Relaxed structures from a DFT study of interstitial H near the interface of Al2SiO5 on GaN(0001)

They can include metastable forms and reference structures, such as a clean host or a free molecule. Learned potentials proposed many of the starting structures, and made any amorphous part.

A periodic cell (Al30Ga75H5N75O76Si15, charge +1), relaxed in HSE06:
276
Lattice="11.4785 0 0 -0.4415 11.47 0 0.5053 -0.5656 23.5528" pbc="T T T"
N 3.58 0.926 0.03
N 7.232 8.608 0.047
N 0.988 10.141 0.046
N 0.465 1.666 0.059
N 2.689 3.966 0.086
N 8.071 5.564 0.068
N 10.28 7.851 0.068
N 9.378 10.872 0.074
Ga 8.447 0.719 0.46
Ga 5.376 1.494 0.482
Ga 7.553 3.748 0.497
Ga 3.631 7.538 0.522
Ga 10.689 3.013 0.616
Ga 4.499 4.518 0.569
Ga 1.416 5.303 0.618
Ga 9.872 6.011 0.6
Ga 6.686 6.831 0.615
Ga 5.841 9.833 0.551
Ga 2.812 10.556 0.584
Ga 2.24 2.196 0.681
Ga 0.583 8.336 0.652
Ga 8.931 9.082 0.715
Ga -0.337 11.383 0.712
N 8.457 0.689 2.46
N 5.39 1.444 2.473
N 7.568 3.766 2.484
N 4.502 4.499 2.549
N 3.613 7.561 2.527
N 5.841 9.88 2.524
N 2.286 2.195 2.611
N 10.678 2.987 2.579
N 1.423 5.297 2.577
N 9.823 6.043 2.564
N 6.718 6.814 2.578
N 0.559 8.337 2.588
N 8.941 9.102 2.635
N 2.751 10.619 2.552
N -0.356 11.386 2.637
Ga 8.871 2.496 3.01
Ga 5.816 3.227 3.137
Ga 6.702 0.183 3.153
Ga 3.637 0.923 3.185
Ga 0.527 1.707 3.232
Ga 2.745 4.001 3.183
Ga 11.142 4.775 3.197
Ga 8.044 5.539 3.157
Ga 4.94 6.29 3.158
Ga 1.883 7.066 3.222
Ga 10.274 7.821 3.22
Ga 7.149 8.595 3.194
Ga 4.072 9.338 3.165
Ga 0.999 10.119 3.23
Ga 9.341 10.895 3.208
H 9.746 1.712 4.759
N 6.694 0.162 5.124
N 3.627 0.928 5.147
N 9.016 2.363 5.078
N 5.859 3.209 5.106
N 2.751 3.985 5.147
N 8.068 5.502 5.124
N 4.954 6.281 5.123
N 4.063 9.344 5.133
N 0.524 1.708 5.194
N 11.163 4.787 5.151
N 1.875 7.07 5.17
N 10.27 7.833 5.17
N 7.159 8.585 5.151
N 0.981 10.129 5.181
N 9.351 10.902 5.168
Ga 11.573 -0.091 5.839
Ga 5.38 1.441 5.778
Ga 2.321 2.205 5.807
Ga 7.557 3.778 5.774
Ga 4.515 4.505 5.763
Ga 1.46 5.29 5.792
Ga 9.83 6.05 5.776
Ga 6.71 6.795 5.759
Ga 3.648 7.562 5.79
Ga 0.56 8.345 5.823
Ga 8.927 9.09 5.79
Ga 5.811 9.839 5.786
Ga 2.752 10.613 5.816
Ga 8.404 0.579 5.862
Ga 10.803 3.064 5.866
N 5.384 1.453 7.721
N 7.621 3.712 7.692
N 4.514 4.5 7.713
N 1.444 5.271 7.736
N 9.839 6.034 7.713
N 6.714 6.783 7.706
N 3.652 7.555 7.734
N 8.932 9.091 7.741
N 5.826 9.859 7.736
N 11.565 -0.097 7.796
N 8.488 0.674 7.768
N 2.307 2.199 7.773
N 10.708 2.984 7.766
N 0.571 8.355 7.773
N 2.749 10.61 7.779
Ga 8.063 5.529 8.306
Ga 6.699 0.18 8.366
Ga 3.64 0.915 8.411
Ga 0.537 1.686 8.411
Ga 8.945 2.462 8.386
Ga 5.824 3.235 8.362
Ga 2.76 4 8.392
Ga 11.166 4.776 8.382
Ga 4.95 6.272 8.396
Ga 1.895 7.056 8.387
Ga 10.278 7.823 8.362
Ga 7.156 8.57 8.357
Ga 4.068 9.318 8.426
Ga 9.356 10.853 8.441
Ga 0.993 10.132 8.473
N 8.078 5.535 10.223
N 6.708 0.218 10.276
N 8.953 2.483 10.333
N 5.822 3.259 10.301
N 11.172 4.753 10.315
N 4.943 6.25 10.35
N 1.896 7.048 10.314
N 10.308 7.807 10.293
N 7.142 8.559 10.292
N 3.641 0.911 10.375
N 0.507 1.688 10.361
N 2.744 4.001 10.356
N 4.07 9.291 10.375
N 9.311 10.852 10.408
N 0.979 10.167 10.48
Ga 5.404 1.461 10.944
Ga 2.292 2.202 10.89
Ga 7.602 3.787 10.859
Ga 9.832 6.037 10.857
Ga 6.721 6.768 10.884
Ga 0.583 8.318 10.941
Ga 5.843 9.87 10.902
Ga 8.438 0.706 10.969
Ga 10.705 3.003 10.985
Ga 4.503 4.501 11.045
Ga 1.439 5.298 10.968
Ga 8.908 9.009 11.001
Ga 11.489 -0.068 11.055
Ga 3.638 7.513 11.106
Ga 2.816 10.586 11.112
H 9.016 8.637 12.482
O 6.02 10.337 12.606
O 2.236 2.089 12.745
O 7.577 3.824 12.701
O 9.795 5.666 12.693
O 6.855 6.4 12.667
O 0.958 8.183 12.744
O 8.35 1.083 12.829
O 5.46 1.821 12.795
O 11.089 0.378 12.898
O 11.109 3.157 12.88
O 4.162 4.155 12.91
O 1.181 5.45 12.86
O 3.56 7.059 12.877
O 3.3 10.445 12.876
Al 7.116 2.259 13.418
Al 0.619 1.778 13.518
Al 11.136 4.83 13.495
Al 8.2 5.426 13.507
Al 3.867 2.235 13.603
Al 2.159 6.64 13.792
Al 9.508 0.183 13.884
O 8.151 10.089 14.003
Si 6.465 10.072 14.092
Si 0.557 8.812 14.176
Al 6.364 7.037 14.271
Si 4.285 4.758 14.443
O 1.342 10.191 14.441
Si 2.872 10.793 14.374
O 10.499 8.874 14.464
O 3.457 0.891 14.639
O 8.135 7.029 14.607
O 5.957 8.642 14.611
O 5.568 5.594 14.825
Al 8.842 8.627 14.844
O 8.787 4.475 14.867
O 7.126 2.403 15.087
O 4.1 3.246 15.13
O 2.96 5.504 15.097
O 1.163 7.531 15.066
O 6.491 -0.29 15.156
O 0.789 1.727 15.188
O 11.204 5.253 15.267
O 9.728 0.762 15.457
O 3.564 10.282 15.83
Si 9.778 4.763 16.033
Al 0.11 6.762 16.428
O 8.619 9.228 16.412
Al 5.623 -0.379 16.64
Al 1.09 0.853 16.581
Si 6.693 2.439 16.581
Al 3.663 2.398 16.744
O 5.331 1.517 16.837
O 10.113 3.385 16.872
O 0.787 10.604 16.88
Al 9.505 1.35 17.009
O 1.764 3.518 16.981
Al 2.778 5.039 16.966
O 9.703 6.12 16.953
O 6.613 3.887 17.229
O 2.716 0.993 17.301
O 1.471 6.189 17.415
O 11.177 8.17 17.375
Al 2.669 10.645 17.378
O 7.797 1.617 17.537
Al 11.712 3.253 17.717
O 4.014 3.885 17.738
O 3.896 6.61 17.698
O 6.712 6.778 17.75
Si 8.153 9.698 17.826
O 6.543 10.131 17.762
O 11.311 1.397 17.882
Si 0.41 9.436 17.958
O 9.38 -0.284 18.222
Al 8.437 6.737 18.223
O 2.038 9.061 18.179
O 4.223 10.802 18.199
Al 2.419 7.33 18.443
Si 5.32 6.896 18.529
Al 5.561 4.083 18.593
O 8.453 8.445 18.816
Al 10.76 0.146 19.245
O 11.322 4.098 19.187
Al 5.445 10.057 19.207
O 11.26 10.199 19.199
O 8.838 5.316 19.27
O 4.966 8.301 19.284
Al 7.538 1.728 19.389
O 9.16 2.549 19.479
O 6.195 2.817 19.644
O 5.375 5.582 19.555
Si 9.762 4.096 19.669
O 7.098 0.079 19.967
O 2.068 6.968 20.047
O 10.686 0.901 20.897
O 5.346 10.022 21.071
O 1.746 -0.37 21.312
O 1.413 2.571 21.314
O 10.118 3.826 21.299
O 2.318 4.73 21.311
O 9.388 7.301 21.313
O 7.653 1.973 21.35
O 4.599 2.618 21.412
O 6.347 7.49 21.355
O 2.92 9.037 21.377
O 8.032 9.847 21.351
Al 9.431 2.148 21.511
Si 6.228 2.933 21.498
O 6.683 4.475 21.507
Al 5.657 5.871 21.5
O 0.297 6.039 21.48
Si 2.404 6.36 21.492
O 4.042 6.678 21.51
Al 4.604 8.433 21.519
O 0.225 8.657 21.463
Si 6.749 10.795 21.469
Al 0.46 4.238 21.557
Al 7.924 8.132 21.695
Al 0.829 0.993 21.751
Al 3.043 3.211 21.79
Si 1.515 9.594 21.821
Si 10.874 7.322 21.862
H 4.03 0.362 22.565
H 8.544 5.025 22.602
H 9.896 10.221 22.61
N 7.169 -0.344 23.246
N 9.459 1.936 23.424
N 6.3 2.689 23.413
N 2.31 6.527 23.372
N 11.689 4.179 23.51
N 5.468 5.717 23.534
N 4.624 8.742 23.494

A periodic cell (Al30Ga75H5N75O76Si15, net moment 1 μB), relaxed in HSE06:
276
Lattice="11.4785 0 0 -0.4415 11.47 0 0.5053 -0.5656 23.5528" pbc="T T T"
N 3.584 0.927 0.037
N 0.998 10.134 0.041
N 0.468 1.665 0.059
N 2.695 3.964 0.096
N 8.074 5.553 0.083
N 10.282 7.85 0.071
N 7.236 8.604 0.055
N 9.379 10.872 0.072
Ga 8.453 0.726 0.481
Ga 5.382 1.495 0.496
Ga 7.573 3.732 0.547
Ga 3.636 7.536 0.538
Ga 10.685 3.008 0.635
Ga 4.508 4.515 0.584
Ga 1.419 5.3 0.633
Ga 9.873 6.01 0.618
Ga 6.693 6.824 0.63
Ga 5.847 9.833 0.563
Ga 2.817 10.557 0.596
Ga 2.239 2.193 0.696
Ga 0.586 8.333 0.66
Ga 8.935 9.086 0.727
Ga -0.331 11.378 0.707
N 8.449 0.685 2.455
N 5.391 1.447 2.479
N 7.598 3.74 2.517
N 3.617 7.561 2.535
N 5.845 9.878 2.529
N 2.287 2.192 2.62
N 10.692 3.002 2.574
N 4.509 4.498 2.555
N 1.429 5.298 2.584
N 9.823 6.045 2.574
N 6.722 6.81 2.586
N 0.563 8.329 2.592
N 8.947 9.106 2.644
N 2.762 10.616 2.557
N -0.329 11.362 2.617
Ga 6.708 0.186 3.163
Ga 3.641 0.925 3.197
Ga 0.517 1.698 3.245
Ga 8.913 2.464 3.165
Ga 5.833 3.228 3.162
Ga 2.749 3.996 3.195
Ga 11.144 4.775 3.211
Ga 8.045 5.525 3.183
Ga 4.945 6.288 3.172
Ga 1.886 7.062 3.234
Ga 10.273 7.821 3.233
Ga 7.156 8.595 3.205
Ga 4.081 9.338 3.177
Ga 1.01 10.11 3.234
Ga 9.352 10.91 3.22
H 10.196 1.196 4.112
N 6.72 0.183 5.128
N 8.909 2.477 5.15
N 5.829 3.232 5.123
N 8.045 5.529 5.142
N 4.944 6.291 5.132
N 4.072 9.351 5.143
N 3.635 0.93 5.156
N 0.552 1.699 5.21
N 2.743 3.991 5.154
N 11.143 4.759 5.159
N 1.869 7.063 5.18
N 10.269 7.825 5.18
N 7.153 8.592 5.159
N 0.989 10.12 5.184
N 9.359 10.871 5.191
Ga 11.578 -0.095 5.836
Ga 8.475 0.687 5.802
Ga 5.394 1.455 5.776
Ga 2.324 2.212 5.815
Ga 10.689 2.983 5.794
Ga 7.583 3.75 5.773
Ga 4.508 4.512 5.77
Ga 1.432 5.272 5.793
Ga 9.817 6.034 5.775
Ga 6.704 6.801 5.766
Ga 3.643 7.569 5.795
Ga 0.556 8.341 5.825
Ga 8.92 9.082 5.802
Ga 5.828 9.868 5.787
Ga 2.756 10.619 5.818
N 8.493 0.688 7.748
N 5.381 1.462 7.725
N 10.695 2.977 7.741
N 7.595 3.736 7.725
N 4.501 4.512 7.723
N 1.434 5.275 7.74
N 9.829 6.037 7.719
N 6.702 6.798 7.718
N 3.644 7.564 7.74
N 5.824 9.87 7.741
N 11.566 -0.096 7.798
N 2.307 2.205 7.784
N 0.566 8.358 7.779
N 8.927 9.09 7.754
N 2.746 10.616 7.783
Ga 6.712 0.196 8.346
Ga 8.049 5.536 8.307
Ga 3.641 0.922 8.409
Ga 0.523 1.697 8.391
Ga 8.932 2.476 8.372
Ga 5.817 3.248 8.362
Ga 2.751 4.007 8.39
Ga 11.151 4.761 8.356
Ga 4.942 6.281 8.397
Ga 1.888 7.058 8.385
Ga 10.274 7.822 8.362
Ga 7.149 8.58 8.361
Ga 4.068 9.328 8.424
Ga 9.347 10.866 8.422
Ga 0.99 10.137 8.47
N 8.072 5.548 10.232
N 6.707 0.227 10.268
N 8.947 2.493 10.332
N 5.811 3.266 10.309
N 11.165 4.755 10.305
N 1.893 7.054 10.317
N 10.306 7.812 10.298
N 7.138 8.568 10.299
N 3.638 0.916 10.378
N 0.502 1.694 10.354
N 2.737 4.006 10.359
N 4.937 6.258 10.356
N 4.067 9.298 10.377
N 9.306 10.859 10.401
N 0.976 10.171 10.484
Ga 9.829 6.039 10.848
Ga 5.401 1.468 10.937
Ga 2.286 2.205 10.883
Ga 7.596 3.794 10.851
Ga 6.716 6.777 10.885
Ga 0.58 8.322 10.94
Ga 5.841 9.884 10.896
Ga 11.483 -0.061 11.042
Ga 8.436 0.717 10.957
Ga 10.699 3.007 10.973
Ga 4.496 4.507 11.04
Ga 1.429 5.301 10.955
Ga 8.907 9.018 10.995
Ga 3.634 7.52 11.105
Ga 2.812 10.592 11.108
H 9.018 8.652 12.48
O 6.002 10.341 12.608
O 2.232 2.092 12.744
O 7.571 3.83 12.699
O 9.792 5.672 12.692
O 6.846 6.406 12.671
O 0.957 8.184 12.75
O 8.341 1.089 12.826
O 5.453 1.824 12.797
O 11.082 0.382 12.895
O 11.104 3.161 12.878
O 4.156 4.162 12.912
O 1.178 5.456 12.855
O 3.557 7.072 12.881
O 3.29 10.454 12.878
Al 7.109 2.266 13.413
Al 0.613 1.781 13.511
Al 11.135 4.834 13.484
Al 8.194 5.431 13.498
Al 3.862 2.243 13.6
Al 2.149 6.652 13.783
Al 9.501 0.191 13.876
O 8.142 10.097 13.997
Si 6.457 10.078 14.09
Si 0.552 8.817 14.179
Al 6.36 7.043 14.273
Si 4.277 4.766 14.441
O 1.336 10.197 14.445
Si 2.867 10.802 14.374
O 10.495 8.884 14.466
O 3.452 0.9 14.644
O 8.132 7.037 14.606
O 5.954 8.648 14.616
O 5.558 5.604 14.83
Al 8.835 8.637 14.836
O 8.765 4.486 14.87
O 7.115 2.404 15.085
O 4.093 3.254 15.13
O 2.951 5.511 15.095
O 1.154 7.535 15.07
O 6.484 -0.288 15.159
O 0.781 1.718 15.183
O 11.197 5.25 15.26
O 9.717 0.76 15.454
O 3.558 10.287 15.831
Si 9.77 4.761 16.024
Al 0.105 6.758 16.429
O 8.617 9.241 16.404
Al 5.618 -0.374 16.642
Al 1.082 0.839 16.572
Si 6.681 2.439 16.58
Al 3.645 2.401 16.739
O 5.317 1.518 16.836
O 10.107 3.374 16.847
O 0.783 10.593 16.88
Al 9.494 1.355 17.004
O 1.769 3.514 16.959
Al 2.779 5.042 16.96
O 9.704 6.115 16.951
O 6.6 3.886 17.229
O 2.704 0.988 17.299
O 1.47 6.187 17.414
O 11.172 8.163 17.383
Al 2.665 10.642 17.381
O 7.785 1.616 17.534
Al 11.711 3.246 17.687
O 4.005 3.883 17.743
O 3.896 6.606 17.694
O 6.715 6.771 17.747
Si 8.152 9.701 17.821
O 6.542 10.134 17.763
O 11.309 1.393 17.87
Si 0.405 9.43 17.963
O 9.377 -0.281 18.22
Al 8.438 6.733 18.224
O 2.034 9.056 18.184
O 4.22 10.8 18.201
Al 2.42 7.324 18.448
Si 5.322 6.891 18.527
Al 5.553 4.078 18.599
O 8.456 8.443 18.804
O 11.319 4.101 19.145
Al 10.757 0.152 19.243
Al 5.445 10.053 19.209
O 11.254 10.201 19.198
O 8.842 5.313 19.268
O 4.971 8.299 19.27
Al 7.538 1.732 19.395
O 9.164 2.547 19.46
O 6.193 2.815 19.646
O 5.373 5.58 19.554
Si 9.772 4.091 19.656
O 7.099 0.08 19.974
O 2.073 6.957 20.05
O 10.69 0.904 20.893
O 5.348 10.017 21.07
O 1.744 -0.374 21.31
O 7.663 1.984 21.344
O 1.42 2.572 21.319
O 10.137 3.819 21.283
O 2.324 4.728 21.322
O 9.391 7.304 21.314
O 8.031 9.84 21.348
O 4.608 2.623 21.423
O 6.35 7.491 21.357
O 2.925 9.038 21.367
Al 9.438 2.149 21.523
Si 6.239 2.937 21.517
O 6.69 4.48 21.506
Al 5.661 5.873 21.515
O 0.298 6.035 21.483
Si 2.41 6.358 21.501
O 4.046 6.679 21.511
Al 4.606 8.434 21.537
O 0.231 8.65 21.461
Si 6.75 10.791 21.475
Al 0.467 4.238 21.589
Al 7.927 8.129 21.71
Al 0.833 0.993 21.756
Al 3.05 3.209 21.804
Si 1.521 9.59 21.821
Si 10.876 7.319 21.869
H 4.035 0.363 22.572
H 8.54 5.001 22.618
H 9.889 10.22 22.609
N 7.172 -0.344 23.245
N 9.467 1.935 23.42
N 6.315 2.691 23.421
N 2.315 6.525 23.376
N 11.692 4.178 23.519
N 5.473 5.716 23.538
N 4.628 8.741 23.499

A periodic cell (Al30Ga75H5N75O76Si15, charge -1), relaxed in HSE06:
276
Lattice="11.4785 0 0 -0.4415 11.47 0 0.5053 -0.5656 23.5528" pbc="T T T"
N 3.576 0.932 0.049
N 0.466 1.667 0.048
N 1.01 10.128 0.024
N 9.381 10.876 0.049
N 2.696 3.96 0.11
N 8.077 5.549 0.097
N 10.283 7.861 0.074
N 7.244 8.607 0.068
Ga 8.444 0.725 0.466
Ga 5.377 1.497 0.505
Ga 10.687 3.019 0.63
Ga 7.588 3.722 0.582
Ga 4.511 4.512 0.601
Ga 1.422 5.301 0.644
Ga 9.874 6.02 0.631
Ga 6.702 6.825 0.65
Ga 3.64 7.536 0.553
Ga 5.849 9.835 0.574
Ga 2.818 10.561 0.608
Ga 2.222 2.191 0.728
Ga 0.59 8.335 0.666
Ga -0.324 11.371 0.692
Ga 8.942 9.111 0.756
N 8.387 0.675 2.396
N 5.368 1.451 2.484
N 10.705 3.063 2.538
N 7.622 3.718 2.542
N 3.623 7.558 2.544
N 5.841 9.867 2.535
N 2.249 2.183 2.646
N 4.512 4.492 2.567
N 1.441 5.303 2.591
N 9.822 6.07 2.583
N 6.731 6.811 2.601
N 0.572 8.317 2.596
N 2.777 10.61 2.564
N -0.28 11.32 2.575
N 8.958 9.152 2.666
Ga 6.696 0.187 3.15
Ga 3.617 0.932 3.203
Ga 8.986 2.39 3.208
Ga 5.851 3.223 3.17
Ga 2.741 3.979 3.202
Ga 11.146 4.793 3.207
Ga 8.053 5.509 3.191
Ga 4.952 6.284 3.18
Ga 1.892 7.059 3.242
Ga 10.267 7.85 3.241
Ga 7.178 8.607 3.213
Ga 4.088 9.335 3.186
Ga 1.022 10.1 3.228
Ga 0.414 1.668 3.277
Ga 9.38 11.025 3.262
H 10.192 1.183 3.875
N 6.727 0.185 5.127
N 5.823 3.235 5.135
N 4.943 6.291 5.141
N 3.639 0.929 5.167
N 0.569 1.7 5.247
N 8.882 2.503 5.196
N 2.743 3.992 5.165
N 11.142 4.755 5.163
N 8.042 5.535 5.155
N 1.87 7.062 5.19
N 10.271 7.818 5.192
N 7.151 8.589 5.17
N 4.074 9.351 5.153
N 0.99 10.119 5.187
N 9.355 10.835 5.241
Ga 11.564 -0.09 5.831
Ga 8.499 0.693 5.792
Ga 5.401 1.454 5.774
Ga 2.322 2.21 5.82
Ga 10.679 2.965 5.786
Ga 7.577 3.756 5.787
Ga 4.504 4.511 5.772
Ga 1.427 5.268 5.793
Ga 9.818 6.028 5.776
Ga 6.703 6.804 5.769
Ga 3.643 7.569 5.798
Ga 0.554 8.344 5.826
Ga 8.92 9.074 5.818
Ga 5.835 9.874 5.785
Ga 2.753 10.62 5.817
N 5.383 1.462 7.731
N 10.694 2.977 7.75
N 7.587 3.744 7.748
N 4.498 4.513 7.732
N 1.432 5.274 7.748
N 9.828 6.035 7.728
N 6.698 6.799 7.727
N 3.643 7.564 7.748
N 5.824 9.871 7.748
N 11.567 -0.1 7.81
N 8.493 0.687 7.757
N 2.312 2.205 7.8
N 0.566 8.356 7.787
N 8.924 9.078 7.779
N 2.746 10.615 7.79
Ga 6.716 0.197 8.345
Ga 8.047 5.539 8.313
Ga 3.643 0.922 8.409
Ga 0.523 1.696 8.386
Ga 8.93 2.477 8.367
Ga 5.814 3.248 8.366
Ga 2.75 4.006 8.391
Ga 11.149 4.756 8.354
Ga 4.941 6.28 8.399
Ga 1.887 7.057 8.384
Ga 10.274 7.818 8.368
Ga 7.146 8.579 8.366
Ga 4.068 9.329 8.422
Ga 9.345 10.863 8.418
Ga 0.988 10.137 8.47
N 8.071 5.551 10.243
N 6.706 0.227 10.274
N 8.946 2.493 10.337
N 5.808 3.265 10.317
N 11.165 4.755 10.311
N 1.894 7.053 10.321
N 10.309 7.81 10.309
N 7.134 8.568 10.309
N 3.638 0.915 10.384
N 0.502 1.692 10.36
N 2.737 4.005 10.365
N 4.936 6.257 10.362
N 4.066 9.298 10.38
N 9.304 10.856 10.409
N 0.976 10.169 10.492
Ga 7.595 3.794 10.848
Ga 5.4 1.467 10.939
Ga 2.285 2.204 10.881
Ga 9.829 6.038 10.851
Ga 6.714 6.778 10.89
Ga 0.582 8.321 10.941
Ga 5.839 9.885 10.896
Ga 11.482 -0.063 11.04
Ga 8.437 0.717 10.954
Ga 10.698 3.004 10.969
Ga 4.494 4.506 11.04
Ga 1.429 5.3 10.952
Ga 8.905 9.016 10.997
Ga 3.635 7.521 11.105
Ga 2.812 10.592 11.107
H 9.007 8.639 12.482
O 5.99 10.335 12.613
O 2.231 2.095 12.747
O 7.569 3.832 12.7
O 9.792 5.672 12.698
O 6.843 6.407 12.679
O 8.336 1.091 12.828
O 5.45 1.824 12.802
O 0.963 8.178 12.755
O 11.079 0.382 12.899
O 11.102 3.16 12.882
O 4.156 4.163 12.916
O 1.181 5.455 12.856
O 3.559 7.076 12.886
O 3.287 10.456 12.88
Al 7.106 2.268 13.413
Al 0.612 1.78 13.508
Al 11.139 4.833 13.479
Al 8.192 5.431 13.496
Al 3.86 2.245 13.601
Al 2.146 6.657 13.78
Al 9.498 0.196 13.876
O 8.139 10.102 13.992
Si 6.454 10.079 14.091
Si 0.552 8.816 14.18
Al 6.361 7.043 14.28
Si 4.274 4.769 14.442
O 1.335 10.197 14.445
Si 2.865 10.804 14.374
O 10.494 8.889 14.46
O 3.449 0.902 14.646
O 8.134 7.041 14.61
O 5.959 8.649 14.626
O 5.553 5.607 14.837
Al 8.835 8.643 14.829
O 8.749 4.49 14.876
O 7.108 2.405 15.085
O 4.089 3.257 15.133
O 2.948 5.513 15.094
O 1.149 7.534 15.074
O 6.481 -0.286 15.159
O 0.778 1.712 15.182
O 11.195 5.244 15.256
O 9.71 0.762 15.457
O 3.556 10.286 15.83
Si 9.767 4.758 16.019
Al 0.104 6.752 16.433
O 8.622 9.258 16.394
Al 5.618 -0.371 16.644
Al 1.077 0.829 16.569
Si 6.673 2.438 16.581
Al 3.633 2.403 16.741
O 5.308 1.518 16.833
O 10.105 3.365 16.83
O 1.773 3.51 16.946
O 9.71 6.111 16.949
O 0.784 10.584 16.876
Al 9.487 1.36 17.007
Al 2.783 5.043 16.96
O 6.59 3.886 17.227
O 2.699 0.984 17.299
O 1.472 6.185 17.413
O 11.17 8.159 17.383
Al 2.665 10.639 17.381
O 7.775 1.613 17.532
Al 11.711 3.24 17.669
O 3.999 3.879 17.749
O 3.898 6.595 17.682
O 6.721 6.764 17.73
Si 8.153 9.705 17.814
O 6.543 10.138 17.757
O 11.311 1.391 17.863
Si 0.405 9.425 17.963
O 9.375 -0.278 18.22
Al 8.439 6.729 18.222
O 2.034 9.051 18.182
O 4.219 10.798 18.199
Al 2.429 7.32 18.449
Si 5.329 6.883 18.513
Al 5.549 4.073 18.605
O 8.46 8.442 18.787
O 11.316 4.108 19.111
Al 10.756 0.156 19.243
O 4.978 8.294 19.237
Al 5.445 10.045 19.205
O 11.25 10.202 19.19
O 8.843 5.31 19.262
Al 7.536 1.735 19.402
O 9.167 2.547 19.436
O 5.378 5.581 19.547
O 6.187 2.812 19.644
Si 9.778 4.088 19.642
O 7.091 0.082 19.974
O 2.083 6.943 20.046
O 10.695 0.91 20.885
O 5.342 10.005 21.055
O 1.747 -0.376 21.296
O 7.671 1.997 21.333
O 1.425 2.575 21.313
O 10.15 3.817 21.265
O 2.329 4.728 21.331
O 9.393 7.309 21.313
O 2.928 9.031 21.346
O 8.02 9.834 21.335
O 4.613 2.631 21.431
O 6.352 7.494 21.361
O 0.235 8.651 21.448
Al 9.445 2.153 21.531
Si 6.244 2.941 21.535
O 6.691 4.484 21.502
Al 5.665 5.877 21.533
O 0.301 6.043 21.478
Si 2.415 6.358 21.506
O 4.052 6.679 21.51
Si 6.74 10.784 21.472
Al 0.473 4.247 21.603
Al 4.604 8.434 21.559
Al 7.929 8.128 21.73
Al 0.84 0.994 21.754
Al 3.051 3.208 21.822
Si 1.528 9.588 21.814
Si 10.877 7.326 21.875
H 4.019 0.371 22.584
H 8.537 4.991 22.632
H 9.892 10.212 22.588
N 7.156 -0.344 23.227
N 9.47 1.939 23.41
N 6.324 2.693 23.427
N 2.321 6.527 23.378
N 11.695 4.194 23.512
N 5.478 5.717 23.547
N 4.629 8.741 23.504
